Relaxed structures from a DFT study of these cases:
- interstitial O in Rh (Fm-3m)
- off-center O on Rh's site in Rh (Fm-3m)

They can include metastable forms and reference structures, such as a clean host or a free molecule. Learned potentials proposed many of the starting structures, and made any amorphous part.

A periodic cell (1 O and 216 Rh atoms), relaxed in r2SCAN:
217
Lattice="0 11.4064 11.4064 11.4064 0 11.4064 11.4064 11.4064 0" pbc="T T T"
Rh 5.712 5.712 -0.002
Rh 7.596 7.596 -0.002
O 0.951 0.951 0.951
Rh 3.816 1.908 1.908
Rh 1.908 3.816 1.908
Rh 5.71 3.808 1.902
Rh 3.808 5.71 1.902
Rh 7.605 5.703 1.902
Rh 5.703 7.605 1.902
Rh 9.499 7.597 1.902
Rh 7.597 9.499 1.902
Rh 11.4 9.491 1.908
Rh 9.491 11.4 1.908
Rh 1.908 1.908 3.816
Rh 5.71 1.902 3.808
Rh 3.804 3.804 3.804
Rh 7.604 3.802 3.802
Rh 1.902 5.71 3.808
Rh 5.704 5.704 3.805
Rh 9.505 5.704 3.802
Rh 3.802 7.604 3.802
Rh 7.603 7.603 3.805
Rh 11.405 7.597 3.808
Rh 5.704 9.505 3.802
Rh 9.504 9.504 3.804
Rh 7.597 11.405 3.808
Rh 11.4 11.4 3.816
Rh 5.712 -0.002 5.712
Rh 3.808 1.902 5.71
Rh 7.605 1.902 5.703
Rh 1.902 3.808 5.71
Rh 5.704 3.805 5.704
Rh 9.505 3.802 5.704
Rh -0.002 5.712 5.712
Rh 3.805 5.704 5.704
Rh 7.605 5.703 5.703
Rh 11.405 5.703 5.703
Rh 1.902 7.605 5.703
Rh 5.703 7.605 5.703
Rh 9.503 7.603 5.704
Rh 13.309 7.596 5.712
Rh 3.802 9.505 5.704
Rh 7.603 9.503 5.704
Rh 11.405 9.499 5.71
Rh 15.214 9.5 5.715
Rh 5.703 11.405 5.703
Rh 9.499 11.405 5.71
Rh 13.307 11.407 5.708
Rh 7.596 13.309 5.712
Rh 11.407 13.307 5.708
Rh 9.5 15.214 5.715
Rh 7.596 -0.002 7.596
Rh 5.703 1.902 7.605
Rh 9.499 1.902 7.597
Rh 3.802 3.802 7.604
Rh 7.603 3.805 7.603
Rh 11.405 3.808 7.597
Rh 1.902 5.703 7.605
Rh 5.703 5.703 7.605
Rh 9.503 5.704 7.603
Rh 13.309 5.712 7.596
Rh -0.002 7.596 7.596
Rh 3.805 7.603 7.603
Rh 7.605 7.605 7.605
Rh 11.405 7.605 7.605
Rh 15.209 7.605 7.605
Rh 1.902 9.499 7.597
Rh 5.704 9.503 7.603
Rh 9.505 9.505 7.604
Rh 13.308 9.506 7.608
Rh 17.109 9.505 7.605
Rh 3.808 11.405 7.597
Rh 7.605 11.405 7.605
Rh 11.405 11.405 7.607
Rh 15.208 11.406 7.608
Rh 5.712 13.309 7.596
Rh 9.506 13.308 7.608
Rh 13.308 13.308 7.607
Rh 7.605 15.209 7.605
Rh 11.406 15.208 7.608
Rh 9.505 17.109 7.605
Rh 7.597 1.902 9.499
Rh 11.4 1.908 9.491
Rh 5.704 3.802 9.505
Rh 9.504 3.804 9.504
Rh 3.802 5.704 9.505
Rh 7.603 5.704 9.503
Rh 11.405 5.71 9.499
Rh 15.214 5.715 9.5
Rh 1.902 7.597 9.499
Rh 5.704 7.603 9.503
Rh 9.505 7.604 9.505
Rh 13.308 7.608 9.506
Rh 17.109 7.605 9.505
Rh 3.804 9.504 9.504
Rh 7.604 9.505 9.505
Rh 11.406 9.506 9.506
Rh 15.208 9.506 9.506
Rh 18.999 9.5 9.5
Rh 1.908 11.4 9.491
Rh 5.71 11.405 9.499
Rh 9.506 11.406 9.506
Rh 13.307 11.407 9.506
Rh 17.106 11.406 9.506
Rh 7.608 13.308 9.506
Rh 11.407 13.307 9.506
Rh 15.208 13.308 9.506
Rh 5.715 15.214 9.5
Rh 9.506 15.208 9.506
Rh 13.308 15.208 9.506
Rh 7.605 17.109 9.505
Rh 11.406 17.106 9.506
Rh 9.5 18.999 9.5
Rh 9.491 1.908 11.4
Rh 7.597 3.808 11.405
Rh 11.4 3.816 11.4
Rh 5.703 5.703 11.405
Rh 9.499 5.71 11.405
Rh 13.307 5.708 11.407
Rh 3.808 7.597 11.405
Rh 7.605 7.605 11.405
Rh 11.405 7.607 11.405
Rh 15.208 7.608 11.406
Rh 1.908 9.491 11.4
Rh 5.71 9.499 11.405
Rh 9.506 9.506 11.406
Rh 13.307 9.506 11.407
Rh 17.106 9.506 11.406
Rh 3.816 11.4 11.4
Rh 7.607 11.405 11.405
Rh 11.407 11.407 11.407
Rh 15.208 11.407 11.407
Rh 19.006 11.407 11.407
Rh 5.708 13.307 11.407
Rh 9.506 13.307 11.407
Rh 13.307 13.307 11.407
Rh 17.107 13.308 11.405
Rh 7.608 15.208 11.406
Rh 11.407 15.208 11.407
Rh 15.208 15.208 11.406
Rh 9.506 17.106 11.406
Rh 13.308 17.107 11.405
Rh 11.407 19.006 11.407
Rh 7.596 5.712 13.309
Rh 11.407 5.708 13.307
Rh 5.712 7.596 13.309
Rh 9.506 7.608 13.308
Rh 13.308 7.607 13.308
Rh 7.608 9.506 13.308
Rh 11.407 9.506 13.307
Rh 15.208 9.506 13.308
Rh 5.708 11.407 13.307
Rh 9.506 11.407 13.307
Rh 13.307 11.407 13.307
Rh 17.107 11.405 13.308
Rh 7.607 13.308 13.308
Rh 11.407 13.307 13.307
Rh 15.208 13.307 13.307
Rh 19.006 13.307 13.307
Rh 9.506 15.208 13.308
Rh 13.307 15.208 13.307
Rh 17.106 15.208 13.308
Rh 20.869 15.252 13.314
Rh 11.405 17.107 13.308
Rh 15.208 17.106 13.308
Rh 13.307 19.006 13.307
Rh 15.252 20.869 13.314
Rh 22.661 13.459 13.459
Rh 13.459 22.661 13.459
Rh 9.5 5.715 15.214
Rh 7.605 7.605 15.209
Rh 11.406 7.608 15.208
Rh 5.715 9.5 15.214
Rh 9.506 9.506 15.208
Rh 13.308 9.506 15.208
Rh 7.608 11.406 15.208
Rh 11.407 11.407 15.208
Rh 15.208 11.406 15.208
Rh 9.506 13.308 15.208
Rh 13.307 13.307 15.208
Rh 17.106 13.308 15.208
Rh 11.406 15.208 15.208
Rh 15.208 15.208 15.208
Rh 18.999 15.214 15.214
Rh 13.308 17.106 15.208
Rh 17.109 17.109 15.209
Rh 15.214 18.999 15.214
Rh 20.869 13.314 15.252
Rh 22.806 15.252 15.252
Rh 13.314 20.869 15.252
Rh 15.252 22.806 15.252
Rh 9.505 7.605 17.109
Rh 7.605 9.505 17.109
Rh 11.406 9.506 17.106
Rh 9.506 11.406 17.106
Rh 13.308 11.405 17.107
Rh 11.405 13.308 17.107
Rh 15.208 13.308 17.106
Rh 13.308 15.208 17.106
Rh 17.109 15.209 17.109
Rh 15.209 17.109 17.109
Rh 19.008 17.112 17.112
Rh 17.112 19.008 17.112
Rh 9.5 9.5 18.999
Rh 11.407 11.407 19.006
Rh 13.307 13.307 19.006
Rh 15.214 15.214 18.999
Rh 17.112 17.112 19.008
Rh 19.008 19.008 19.008
Rh 15.252 13.314 20.869
Rh 13.314 15.252 20.869
Rh 22.806 20.869 20.869
Rh 20.869 22.806 20.869
Rh 13.459 13.459 22.661
Rh 22.661 22.661 22.661
Rh 15.252 15.252 22.806
Rh 20.869 20.869 22.806

A periodic cell (1 O and 215 Rh atoms), relaxed in r2SCAN:
216
Lattice="0 11.4064 11.4064 11.4064 0 11.4064 11.4064 11.4064 0" pbc="T T T"
Rh 5.72 5.72 0.001
Rh 7.609 7.609 0.002
Rh 9.527 9.527 -0.001
O 0.604 0.604 0.604
Rh 3.813 1.908 1.908
Rh 1.908 3.813 1.908
Rh 7.604 5.7 1.904
Rh 5.7 7.604 1.904
Rh 9.506 7.606 1.902
Rh 7.606 9.506 1.902
Rh 11.389 9.487 1.9
Rh 9.487 11.389 1.9
Rh 1.908 1.908 3.813
Rh 3.802 3.802 3.802
Rh 7.602 3.8 3.8
Rh 5.701 5.701 3.8
Rh 9.503 5.7 3.803
Rh 3.8 7.602 3.8
Rh 7.603 7.603 3.8
Rh 11.406 7.599 3.807
Rh 5.7 9.503 3.803
Rh 9.498 9.498 3.805
Rh 13.311 9.501 3.808
Rh 7.599 11.406 3.807
Rh 11.388 11.388 3.806
Rh 9.501 13.311 3.808
Rh 5.72 0.001 5.72
Rh 7.604 1.904 5.7
Rh 5.701 3.8 5.701
Rh 9.503 3.803 5.7
Rh 0.001 5.72 5.72
Rh 3.8 5.701 5.701
Rh 7.601 5.701 5.701
Rh 11.408 5.703 5.703
Rh 1.904 7.604 5.7
Rh 5.701 7.601 5.701
Rh 9.501 7.6 5.705
Rh 13.31 7.605 5.704
Rh 3.803 9.503 5.7
Rh 7.6 9.501 5.705
Rh 11.405 9.501 5.705
Rh 15.212 9.507 5.707
Rh 5.703 11.408 5.703
Rh 9.501 11.405 5.705
Rh 13.305 11.404 5.701
Rh 7.605 13.31 5.704
Rh 11.404 13.305 5.701
Rh 15.208 13.301 5.7
Rh 9.507 15.212 5.707
Rh 13.301 15.208 5.7
Rh 7.609 0.002 7.609
Rh 5.7 1.904 7.604
Rh 9.506 1.902 7.606
Rh 3.8 3.8 7.602
Rh 7.603 3.8 7.603
Rh 11.406 3.807 7.599
Rh 1.904 5.7 7.604
Rh 5.701 5.701 7.601
Rh 9.501 5.705 7.6
Rh 13.31 5.704 7.605
Rh 0.002 7.609 7.609
Rh 3.8 7.603 7.603
Rh 7.603 7.603 7.603
Rh 11.407 7.605 7.605
Rh 15.209 7.604 7.604
Rh 1.902 9.506 7.606
Rh 5.705 9.501 7.6
Rh 9.505 9.505 7.604
Rh 13.308 9.506 7.605
Rh 17.111 9.504 7.606
Rh 3.807 11.406 7.599
Rh 7.605 11.407 7.605
Rh 11.406 11.406 7.604
Rh 15.208 11.406 7.605
Rh 5.704 13.31 7.605
Rh 9.506 13.308 7.605
Rh 13.306 13.306 7.604
Rh 7.604 15.209 7.604
Rh 11.406 15.208 7.605
Rh 9.504 17.111 7.606
Rh 9.527 -0.001 9.527
Rh 7.606 1.902 9.506
Rh 11.389 1.9 9.487
Rh 5.7 3.803 9.503
Rh 9.498 3.805 9.498
Rh 13.311 3.808 9.501
Rh 3.803 5.7 9.503
Rh 7.6 5.705 9.501
Rh 11.405 5.705 9.501
Rh 15.212 5.707 9.507
Rh 1.902 7.606 9.506
Rh 5.705 7.6 9.501
Rh 9.505 7.604 9.505
Rh 13.308 7.605 9.506
Rh 17.111 7.606 9.504
Rh -0.001 9.527 9.527
Rh 3.805 9.498 9.498
Rh 7.604 9.505 9.505
Rh 11.406 9.505 9.505
Rh 15.21 9.506 9.506
Rh 19.017 9.508 9.508
Rh 1.9 11.389 9.487
Rh 5.705 11.405 9.501
Rh 9.505 11.406 9.505
Rh 13.307 11.406 9.505
Rh 17.111 11.407 9.506
Rh 3.808 13.311 9.501
Rh 7.605 13.308 9.506
Rh 11.406 13.307 9.505
Rh 15.208 13.307 9.506
Rh 5.707 15.212 9.507
Rh 9.506 15.21 9.506
Rh 13.307 15.208 9.506
Rh 7.606 17.111 9.504
Rh 11.407 17.111 9.506
Rh 9.508 19.017 9.508
Rh 9.487 1.9 11.389
Rh 7.599 3.807 11.406
Rh 11.388 3.806 11.388
Rh 5.703 5.703 11.408
Rh 9.501 5.705 11.405
Rh 13.305 5.701 11.404
Rh 3.807 7.599 11.406
Rh 7.605 7.605 11.407
Rh 11.406 7.604 11.406
Rh 15.208 7.605 11.406
Rh 1.9 9.487 11.389
Rh 5.705 9.501 11.405
Rh 9.505 9.505 11.406
Rh 13.307 9.505 11.406
Rh 17.111 9.506 11.407
Rh 3.806 11.388 11.388
Rh 7.604 11.406 11.406
Rh 11.407 11.407 11.407
Rh 15.209 11.407 11.407
Rh 19.027 11.404 11.404
Rh 5.701 13.305 11.404
Rh 9.505 13.307 11.406
Rh 13.307 13.307 11.406
Rh 17.111 13.307 11.406
Rh 7.605 15.208 11.406
Rh 11.407 15.209 11.407
Rh 15.207 15.207 11.407
Rh 9.506 17.111 11.407
Rh 13.307 17.111 11.406
Rh 11.404 19.027 11.404
Rh 9.501 3.808 13.311
Rh 7.605 5.704 13.31
Rh 11.404 5.701 13.305
Rh 15.208 5.7 13.301
Rh 5.704 7.605 13.31
Rh 9.506 7.605 13.308
Rh 13.306 7.604 13.306
Rh 3.808 9.501 13.311
Rh 7.605 9.506 13.308
Rh 11.406 9.505 13.307
Rh 15.208 9.506 13.307
Rh 5.701 11.404 13.305
Rh 9.505 11.406 13.307
Rh 13.307 11.406 13.307
Rh 17.111 11.406 13.307
Rh 7.604 13.306 13.306
Rh 11.406 13.307 13.307
Rh 15.209 13.307 13.307
Rh 19.011 13.31 13.31
Rh 22.745 13.322 13.322
Rh 5.7 15.208 13.301
Rh 9.506 15.208 13.307
Rh 13.307 15.209 13.307
Rh 17.107 15.209 13.309
Rh 11.406 17.111 13.307
Rh 15.209 17.107 13.309
Rh 13.31 19.011 13.31
Rh 13.322 22.745 13.322
Rh 9.507 5.707 15.212
Rh 13.301 5.7 15.208
Rh 7.604 7.604 15.209
Rh 11.406 7.605 15.208
Rh 5.707 9.507 15.212
Rh 9.506 9.506 15.21
Rh 13.307 9.506 15.208
Rh 7.605 11.406 15.208
Rh 11.407 11.407 15.209
Rh 15.207 11.407 15.207
Rh 5.7 13.301 15.208
Rh 9.506 13.307 15.208
Rh 13.307 13.307 15.209
Rh 17.107 13.309 15.209
Rh 11.407 15.207 15.207
Rh 15.209 15.209 15.209
Rh 19.008 15.211 15.211
Rh 22.81 15.207 15.207
Rh 13.309 17.107 15.209
Rh 17.111 17.111 15.21
Rh 15.211 19.008 15.211
Rh 15.207 22.81 15.207
Rh 9.504 7.606 17.111
Rh 7.606 9.504 17.111
Rh 11.407 9.506 17.111
Rh 9.506 11.407 17.111
Rh 13.307 11.406 17.111
Rh 11.406 13.307 17.111
Rh 15.209 13.309 17.107
Rh 13.309 15.209 17.107
Rh 17.111 15.21 17.111
Rh 15.21 17.111 17.111
Rh 19.011 17.111 17.111
Rh 17.111 19.011 17.111
Rh 9.508 9.508 19.017
Rh 11.404 11.404 19.027
Rh 13.31 13.31 19.011
Rh 15.211 15.211 19.008
Rh 17.111 17.111 19.011
Rh 19.015 19.015 19.015
Rh 13.322 13.322 22.745
Rh 15.207 15.207 22.81
